Relaxed structures from a DFT study of interstitial Mo at the Frank partial of interstitial type in Si (Fd-3m)

They can include metastable forms and reference structures, such as a clean host or a free molecule. Learned potentials proposed many of the starting structures, and made any amorphous part.

The defect in the dipole's cell (MoSi624), relaxed in r2SCAN:
625
Lattice="20.0514 -20.3168 -0.0005 20.2121 20.3168 -0.0013 0 0 15.3992" pbc="T T T"
Si 25.357 -12.395 0.02
Si 18.647 -9.76 0.018
Si 14.117 -9.162 0.004
Si 20.895 -9.014 0.038
Si 14.135 -6.771 0.042
Si 25.558 6.79 0.045
Si 18.798 9.021 0.037
Si 25.579 9.184 0.001
Si 21.046 9.77 0.015
Si 14.334 12.4 0.02
Si 25.372 -10.053 0.057
Si 27.657 -9.526 0.1
Si 27.654 -7.146 0.115
Si 20.92 -6.665 0.076
Si 29.918 -6.568 0.13
Si 23.197 -5.982 0.095
Si 16.369 -5.898 0.066
Si 23.243 -3.609 0.134
Si 16.383 -3.519 0.116
Si 25.531 -2.929 0.139
Si 11.8 -2.812 0.12
Si 18.662 -2.738 0.126
Si 21.043 2.753 0.126
Si 27.935 2.862 0.119
Si 23.328 3.524 0.116
Si 16.454 3.604 0.137
Si 23.329 5.906 0.063
Si 16.495 5.98 0.098
Si 9.777 6.56 0.13
Si 18.774 6.67 0.076
Si 12.041 7.142 0.117
Si 12.038 9.523 0.101
Si 14.321 10.056 0.058
Si 29.935 -4.173 0.175
Si 25.553 -0.539 0.231
Si 18.703 -0.367 0.195
Si 20.975 0.385 0.204
Si 14.167 2.894 0.166
Si 9.758 4.163 0.176
Si 14.175 0.473 0.278
Si 11.915 -0.295 0.425
Si 27.837 0.257 0.424
Si 8.297 -1.338 1.473
Si 31.391 1.361 1.493
Si 6.009 -1.136 1.599
Si 33.677 1.154 1.615
Si 35.837 -1.943 1.745
Si 33.727 -1.109 1.669
Si 5.951 1.126 1.657
Si 3.841 1.955 1.741
Si 37.813 1.98 1.739
Si 22.084 18.35 1.734
Si 19.747 -19.147 1.755
Si 17.56 -15.995 1.839
Si 6.384 -4.765 1.841
Si 8.503 -3.633 1.84
Si 31.174 3.656 1.831
Si 33.298 4.785 1.838
Si 22.129 16.009 1.835
Si 19.936 19.159 1.753
Si 24.116 -16.062 1.87
Si 19.754 -15.204 1.857
Si 26.442 -13.253 1.944
Si 13.079 -13.205 1.868
Si 19.753 -12.873 1.898
Si 15.263 -12.23 1.889
Si 21.988 -12.145 1.919
Si 15.273 -9.873 1.926
Si 10.809 -9.572 1.891
Si 17.501 -9.017 1.946
Si 10.856 -7.193 1.888
Si 33.327 -4.731 1.897
Si 35.622 -4.244 1.87
Si 6.361 4.738 1.898
Si 28.841 7.216 1.885
Si 22.195 9.031 1.943
Si 28.887 9.595 1.889
Si 24.422 9.892 1.923
Si 17.704 12.155 1.918
Si 24.43 12.249 1.886
Si 19.938 12.883 1.896
Si 26.612 13.226 1.866
Si 13.25 13.26 1.945
Si 19.935 15.215 1.854
Si 28.74 -10.443 2.029
Si 22.01 -9.81 1.96
Si 24.285 -9.185 1.984
Si 31 -7.497 2.04
Si 24.308 -6.822 2.018
Si 17.52 -6.655 1.987
Si 26.589 -6.207 2.043
Si 12.977 -6.031 1.971
Si 19.783 -5.881 2.005
Si 12.967 -3.595 2.035
Si 19.818 -3.516 2.045
Si 15.228 -2.736 2.049
Si 24.486 2.75 2.038
Si 19.886 3.532 2.046
Si 26.737 3.617 2.019
Si 19.915 5.895 2.006
Si 26.722 6.051 1.968
Si 13.108 6.206 2.045
Si 22.177 6.668 1.983
Si 15.388 6.827 2.02
Si 8.694 7.495 2.04
Si 15.409 9.19 1.984
Si 17.684 9.819 1.959
Si 10.955 10.441 2.03
Si 26.625 -3.799 2.07
Si 28.901 -3.152 2.124
Si 22.108 -2.787 2.059
Si 22.155 -0.409 2.108
Si 17.566 0.422 2.125
Si 24.435 0.355 2.128
Si 17.598 2.799 2.065
Si 10.792 3.155 2.135
Si 13.071 3.799 2.081
Si 15.302 -0.341 2.178
Si 28.825 -0.711 2.444
Si 10.877 0.718 2.425
Si 8.825 -0.069 3.335
Si 30.867 0.086 3.356
Si 5.031 -1.925 3.547
Si 32.536 -1.583 3.593
Si 7.152 1.596 3.576
Si 34.656 1.942 3.559
Si 20.756 -18.343 3.685
Si 2.876 -1.158 3.651
Si 36.838 -1.142 3.669
Si 2.842 1.155 3.667
Si 36.809 1.172 3.654
Si 18.924 18.355 3.683
Si 20.83 -16.001 3.777
Si 23.047 -15.263 3.798
Si 16.461 -15.228 3.768
Si 16.429 -12.906 3.809
Si 23.078 -12.95 3.842
Si 18.642 -12.099 3.827
Si 11.954 -10.231 3.817
Si 9.707 -6.539 3.803
Si 5.18 -4.214 3.757
Si 9.727 -4.149 3.788
Si 32.246 -3.87 3.819
Si 7.445 3.88 3.82
Si 29.961 4.17 3.787
Si 34.504 4.232 3.755
Si 29.986 6.561 3.802
Si 32.121 7.721 3.797
Si 27.74 10.251 3.815
Si 21.05 12.112 3.825
Si 27.784 12.616 3.795
Si 23.261 12.922 3.807
Si 16.614 12.959 3.841
Si 23.224 15.243 3.766
Si 16.642 15.273 3.797
Si 18.858 16.012 3.775
Si 25.357 -12.394 3.87
Si 25.373 -10.051 3.907
Si 18.649 -9.759 3.868
Si 27.658 -9.523 3.95
Si 14.116 -9.164 3.854
Si 20.897 -9.01 3.888
Si 14.134 -6.772 3.892
Si 20.923 -6.659 3.926
Si 23.202 -5.971 3.945
Si 16.369 -5.899 3.916
Si 23.331 5.91 3.909
Si 16.495 5.98 3.948
Si 18.773 6.67 3.927
Si 25.563 6.792 3.887
Si 18.798 9.021 3.887
Si 25.579 9.184 3.85
Si 12.039 9.521 3.95
Si 21.046 9.77 3.865
Si 14.322 10.056 3.907
Si 14.335 12.4 3.869
Si 27.654 -7.141 3.964
Si 29.917 -6.558 3.977
Si 29.935 -4.159 4.019
Si 23.247 -3.594 3.984
Si 16.384 -3.518 3.966
Si 25.533 -2.885 4.004
Si 11.799 -2.812 3.97
Si 18.663 -2.738 3.974
Si 18.721 -0.366 4.033
Si 21.002 0.377 4.027
Si 21.043 2.75 3.971
Si 27.888 2.838 3.966
Si 14.166 2.894 4.016
Si 23.322 3.527 3.956
Si 16.453 3.604 3.987
Si 9.758 4.163 4.026
Si 9.777 6.559 3.98
Si 12.041 7.14 3.967
Si 25.523 -0.461 4.108
Si 14.173 0.473 4.129
Si 11.913 -0.296 4.276
Si 27.776 0.323 4.271
Si 8.298 -1.338 5.323
Si 31.394 1.358 5.338
Si 6.01 -1.135 5.449
Si 33.733 -1.111 5.523
Si 5.952 1.126 5.507
Si 33.679 1.151 5.463
Si 19.743 -19.147 5.607
Si 35.841 -1.944 5.597
Si 3.842 1.955 5.592
Si 37.808 1.98 5.592
Si 22.081 18.351 5.585
Si 19.933 19.159 5.606
Si 24.117 -16.062 5.72
Si 17.556 -15.995 5.688
Si 19.752 -15.204 5.706
Si 13.079 -13.206 5.718
Si 19.753 -12.873 5.748
Si 15.263 -12.231 5.738
Si 10.808 -9.573 5.741
Si 10.855 -7.194 5.737
Si 6.385 -4.766 5.691
Si 33.33 -4.731 5.746
Si 35.624 -4.245 5.719
Si 8.503 -3.634 5.69
Si 31.185 3.655 5.69
Si 6.362 4.739 5.748
Si 33.304 4.785 5.691
Si 28.838 7.215 5.736
Si 28.886 9.594 5.739
Si 24.429 12.249 5.736
Si 19.938 12.884 5.746
Si 26.613 13.225 5.715
Si 19.934 15.216 5.705
Si 22.128 16.009 5.685
Si 26.442 -13.253 5.794
Si 21.987 -12.145 5.769
Si 15.272 -9.874 5.775
Si 22.01 -9.809 5.81
Si 24.285 -9.183 5.833
Si 17.501 -9.018 5.796
Si 17.519 -6.656 5.837
Si 12.977 -6.032 5.82
Si 26.715 6.054 5.817
Si 22.179 6.667 5.831
Si 22.195 9.03 5.792
Si 15.409 9.191 5.834
Si 17.684 9.82 5.81
Si 24.421 9.892 5.772
Si 17.704 12.155 5.769
Si 13.251 13.259 5.794
Si 28.74 -10.443 5.877
Si 31.001 -7.498 5.883
Si 24.308 -6.819 5.867
Si 26.588 -6.201 5.89
Si 19.781 -5.882 5.855
Si 26.623 -3.792 5.923
Si 12.968 -3.595 5.884
Si 19.815 -3.518 5.895
Si 22.103 -2.787 5.912
Si 15.229 -2.736 5.898
Si 24.469 2.75 5.892
Si 17.599 2.798 5.913
Si 19.887 3.529 5.893
Si 26.724 3.618 5.883
Si 13.072 3.799 5.931
Si 19.917 5.893 5.853
Si 13.108 6.206 5.896
Si 15.388 6.827 5.87
Si 8.694 7.495 5.889
Si 10.956 10.44 5.877
Si 28.9 -3.149 5.977
Si 22.125 -0.41 5.967
Si 15.309 -0.341 6.023
Si 17.577 0.422 5.967
Si 24.388 0.353 6.009
Si 10.793 3.155 5.985
Si 28.817 -0.704 6.261
Si 10.877 0.718 6.275
Si 8.826 -0.069 7.185
Si 30.857 0.085 7.197
Si 5.032 -1.925 7.396
Si 32.527 -1.583 7.44
Si 7.153 1.596 7.426
Si 34.644 1.94 7.414
Si 20.756 -18.343 7.535
Si 2.876 -1.158 7.5
Si 36.832 -1.142 7.525
Si 2.842 1.155 7.516
Si 36.8 1.171 7.506
Si 18.92 18.355 7.537
Si 20.83 -16.001 7.626
Si 23.047 -15.263 7.647
Si 16.462 -15.228 7.62
Si 5.18 -4.214 7.606
Si 9.727 -4.149 7.638
Si 29.963 4.17 7.64
Si 34.505 4.232 7.609
Si 32.121 7.722 7.646
Si 27.784 12.615 7.645
Si 23.224 15.244 7.616
Si 16.641 15.274 7.649
Si 18.857 16.012 7.626
Si 16.429 -12.906 7.66
Si 23.078 -12.95 7.691
Si 25.357 -12.394 7.719
Si 18.642 -12.099 7.677
Si 11.954 -10.231 7.667
Si 18.648 -9.759 7.717
Si 14.116 -9.164 7.703
Si 20.897 -9.01 7.737
Si 14.134 -6.772 7.742
Si 9.707 -6.539 7.652
Si 32.249 -3.873 7.668
Si 7.445 3.881 7.67
Si 29.986 6.561 7.652
Si 25.559 6.793 7.738
Si 18.798 9.021 7.737
Si 25.578 9.185 7.7
Si 21.046 9.77 7.715
Si 27.74 10.251 7.665
Si 21.05 12.111 7.674
Si 14.335 12.4 7.72
Si 23.261 12.923 7.656
Si 16.613 12.96 7.692
Si 25.372 -10.051 7.755
Si 27.657 -9.523 7.798
Si 27.653 -7.141 7.811
Si 20.922 -6.659 7.776
Si 29.919 -6.568 7.821
Si 23.201 -5.971 7.795
Si 16.369 -5.899 7.766
Si 23.244 -3.595 7.834
Si 16.383 -3.519 7.816
Si 11.8 -2.812 7.819
Si 18.662 -2.738 7.825
Si 21.036 2.751 7.824
Si 27.885 2.842 7.823
Si 23.313 3.532 7.809
Si 16.455 3.604 7.837
Si 23.327 5.913 7.762
Si 16.496 5.98 7.797
Si 9.777 6.559 7.829
Si 18.774 6.669 7.775
Si 12.041 7.141 7.817
Si 12.038 9.523 7.799
Si 14.322 10.056 7.757
Si 29.94 -4.174 7.857
Si 25.53 -2.885 7.858
Si 18.711 -0.366 7.887
Si 20.985 0.378 7.886
Si 14.168 2.894 7.865
Si 9.758 4.163 7.875
Si 25.508 -0.463 7.969
Si 14.178 0.472 7.976
Si 11.916 -0.295 8.124
Si 27.759 0.324 8.088
Si 8.299 -1.338 9.172
Si 31.366 1.354 9.198
Si 6.011 -1.135 9.298
Si 33.657 1.151 9.315
Si 33.712 -1.111 9.379
Si 5.953 1.126 9.356
Si 3.843 1.955 9.441
Si 37.807 1.979 9.44
Si 22.082 18.35 9.435
Si 19.742 -19.147 9.455
Si 17.56 -15.995 9.537
Si 6.385 -4.765 9.54
Si 8.504 -3.633 9.539
Si 35.826 -1.941 9.45
Si 31.179 3.655 9.547
Si 33.301 4.787 9.542
Si 22.128 16.009 9.536
Si 19.934 19.158 9.456
Si 24.117 -16.062 9.569
Si 19.755 -15.204 9.555
Si 26.442 -13.253 9.643
Si 13.078 -13.205 9.569
Si 19.753 -12.872 9.597
Si 15.262 -12.23 9.589
Si 21.988 -12.145 9.619
Si 15.272 -9.873 9.625
Si 10.808 -9.573 9.591
Si 17.501 -9.018 9.646
Si 10.856 -7.194 9.587
Si 33.326 -4.731 9.599
Si 35.621 -4.244 9.571
Si 6.361 4.738 9.597
Si 28.838 7.214 9.587
Si 22.194 9.032 9.643
Si 28.886 9.593 9.589
Si 24.42 9.895 9.62
Si 17.704 12.155 9.619
Si 24.429 12.251 9.584
Si 19.938 12.883 9.596
Si 26.613 13.227 9.564
Si 13.25 13.26 9.644
Si 19.934 15.215 9.555
Si 28.74 -10.445 9.725
Si 22.01 -9.81 9.659
Si 24.286 -9.184 9.683
Si 31 -7.497 9.735
Si 24.307 -6.82 9.717
Si 17.519 -6.656 9.687
Si 26.589 -6.206 9.739
Si 12.978 -6.031 9.67
Si 19.781 -5.882 9.704
Si 12.968 -3.594 9.734
Si 19.815 -3.517 9.745
Si 15.229 -2.736 9.748
Si 24.469 2.747 9.734
Si 19.888 3.531 9.747
Si 26.715 3.617 9.744
Si 19.916 5.895 9.703
Si 26.716 6.054 9.665
Si 13.109 6.206 9.745
Si 22.177 6.67 9.683
Si 15.388 6.827 9.719
Si 8.694 7.494 9.738
Si 15.409 9.19 9.684
Si 17.684 9.819 9.659
Si 10.955 10.441 9.727
Si 26.623 -3.798 9.774
Si 28.911 -3.189 9.819
Si 22.104 -2.786 9.763
Si 22.128 -0.408 9.816
Si 17.571 0.423 9.82
Si 17.599 2.799 9.766
Si 10.793 3.155 9.835
Si 13.072 3.799 9.781
Si 15.305 -0.34 9.875
Si 24.392 0.356 9.876
Si 28.834 -0.743 10.027
Si 10.879 0.718 10.124
Si 8.827 -0.069 11.034
Si 30.831 0.097 11.077
Si 5.033 -1.926 11.245
Si 32.507 -1.579 11.301
Si 2.878 -1.158 11.349
Si 7.154 1.596 11.275
Si 34.641 1.94 11.26
Si 20.757 -18.343 11.383
Si 36.831 -1.143 11.373
Si 2.843 1.155 11.365
Si 36.797 1.171 11.353
Si 18.919 18.355 11.385
Si 20.829 -16.001 11.476
Si 23.046 -15.264 11.497
Si 16.466 -15.228 11.467
Si 23.077 -12.951 11.541
Si 16.43 -12.906 11.509
Si 18.642 -12.1 11.526
Si 11.954 -10.23 11.518
Si 9.708 -6.537 11.502
Si 5.181 -4.215 11.456
Si 9.727 -4.148 11.487
Si 32.243 -3.872 11.523
Si 7.445 3.881 11.519
Si 29.965 4.172 11.504
Si 34.51 4.232 11.453
Si 29.984 6.563 11.505
Si 32.121 7.723 11.497
Si 25.579 9.191 11.547
Si 27.74 10.256 11.514
Si 21.05 12.111 11.525
Si 27.784 12.619 11.493
Si 23.262 12.922 11.507
Si 16.613 12.959 11.541
Si 23.224 15.243 11.466
Si 16.641 15.273 11.498
Si 18.857 16.012 11.475
Si 25.357 -12.396 11.568
Si 25.372 -10.053 11.605
Si 18.648 -9.759 11.567
Si 27.657 -9.529 11.646
Si 14.116 -9.164 11.553
Si 20.896 -9.012 11.587
Si 14.134 -6.772 11.592
Si 20.921 -6.661 11.626
Si 23.2 -5.974 11.645
Si 16.369 -5.899 11.615
Si 27.91 2.821 11.646
Si 23.329 5.91 11.61
Si 16.495 5.98 11.648
Si 18.774 6.67 11.626
Si 25.556 6.801 11.579
Si 18.798 9.021 11.587
Si 12.038 9.523 11.649
Si 21.046 9.77 11.566
Si 14.321 10.056 11.607
Si 14.334 12.4 11.57
Si 27.655 -7.15 11.658
Si 29.917 -6.566 11.675
Si 29.933 -4.171 11.728
Si 23.246 -3.598 11.682
Si 16.383 -3.519 11.666
Si 25.533 -2.903 11.716
Si 11.8 -2.811 11.669
Si 18.662 -2.738 11.674
Si 18.71 -0.367 11.738
Si 20.984 0.383 11.73
Si 21.048 2.753 11.676
Si 14.167 2.894 11.716
Si 23.333 3.529 11.652
Si 16.454 3.604 11.688
Si 9.758 4.163 11.725
Si 9.777 6.56 11.679
Si 12.041 7.141 11.666
Si 25.486 -0.499 11.824
Si 14.175 0.473 11.828
Si 27.869 0.239 11.859
Si 11.915 -0.295 11.975
Si 8.299 -1.338 13.022
Si 6.011 -1.135 13.148
Si 31.381 1.364 13.063
Si 33.715 -1.109 13.228
Si 5.953 1.126 13.206
Si 33.669 1.153 13.17
Si 19.743 -19.147 13.303
Si 35.827 -1.943 13.298
Si 3.843 1.955 13.29
Si 37.808 1.979 13.286
Si 22.083 18.35 13.283
Si 19.936 19.159 13.303
Si 24.117 -16.062 13.419
Si 17.558 -15.996 13.388
Si 19.753 -15.205 13.405
Si 13.084 -13.201 13.417
Si 19.752 -12.874 13.448
Si 15.266 -12.228 13.438
Si 10.811 -9.563 13.441
Si 10.858 -7.188 13.437
Si 6.385 -4.766 13.39
Si 33.328 -4.731 13.449
Si 35.622 -4.245 13.42
Si 8.504 -3.633 13.389
Si 31.207 3.663 13.39
Si 6.361 4.739 13.447
Si 33.318 4.792 13.389
Si 28.842 7.238 13.435
Si 28.891 9.61 13.439
Si 24.43 12.249 13.436
Si 19.938 12.884 13.446
Si 26.613 13.226 13.415
Si 19.934 15.215 13.404
Si 22.128 16.009 13.385
Si 26.442 -13.253 13.493
Si 21.986 -12.148 13.468
Si 15.274 -9.871 13.475
Si 22.008 -9.813 13.509
Si 24.283 -9.189 13.532
Si 17.503 -9.016 13.495
Si 17.52 -6.654 13.536
Si 12.979 -6.028 13.52
Si 26.717 6.088 13.511
Si 22.18 6.666 13.533
Si 22.196 9.029 13.493
Si 15.409 9.191 13.534
Si 17.684 9.819 13.509
Si 24.422 9.891 13.472
Si 17.704 12.155 13.468
Si 13.249 13.259 13.495
Si 28.74 -10.444 13.577
Si 30.999 -7.498 13.587
Si 24.304 -6.828 13.566
Si 26.587 -6.226 13.585
Si 19.783 -5.88 13.554
Si 26.62 -3.83 13.618
Si 12.969 -3.592 13.584
Si 19.817 -3.515 13.595
Si 22.109 -2.788 13.613
Si 15.229 -2.735 13.598
Si 17.6 2.799 13.615
Si 24.486 2.777 13.59
Si 19.89 3.53 13.596
Si 26.739 3.675 13.574
Si 13.071 3.8 13.631
Si 19.917 5.894 13.554
Si 13.108 6.207 13.595
Si 15.388 6.827 13.569
Si 8.694 7.494 13.589
Si 10.955 10.441 13.578
Si 28.887 -3.177 13.691
Si 22.093 -0.403 13.682
Si 15.306 -0.34 13.725
Si 24.352 0.322 13.699
Si 17.573 0.423 13.672
Mo 26.751 1.098 13.736
Si 10.792 3.156 13.685
Si 28.847 -0.764 13.937
Si 10.877 0.718 13.975
Si 8.825 -0.069 14.885
Si 30.834 0.093 14.919
Si 5.033 -1.926 15.095
Si 32.512 -1.579 15.149
Si 7.152 1.596 15.126
Si 34.655 1.942 15.111
Si 20.756 -18.343 15.232
Si 2.878 -1.158 15.199
Si 36.837 -1.142 15.218
Si 2.843 1.155 15.214
Si 36.808 1.171 15.204
Si 18.923 18.354 15.232
Si 20.829 -16.001 15.326
Si 23.046 -15.264 15.347
Si 16.465 -15.228 15.32
Si 5.181 -4.215 15.306
Si 9.727 -4.148 15.338
Si 29.968 4.189 15.313
Si 34.51 4.232 15.309
Si 29.992 6.574 15.346
Si 32.125 7.728 15.344
Si 27.784 12.618 15.345
Si 23.225 15.243 15.315
Si 16.642 15.273 15.348
Si 18.858 16.012 15.325
Si 23.077 -12.951 15.391
Si 16.429 -12.906 15.36
Si 18.642 -12.101 15.377
Si 11.957 -10.226 15.366
Si 9.707 -6.538 15.352
Si 32.244 -3.871 15.369
Si 7.445 3.881 15.369
Si 27.74 10.254 15.366
Si 21.05 12.111 15.374
Si 23.262 12.922 15.356
Si 16.613 12.959 15.391
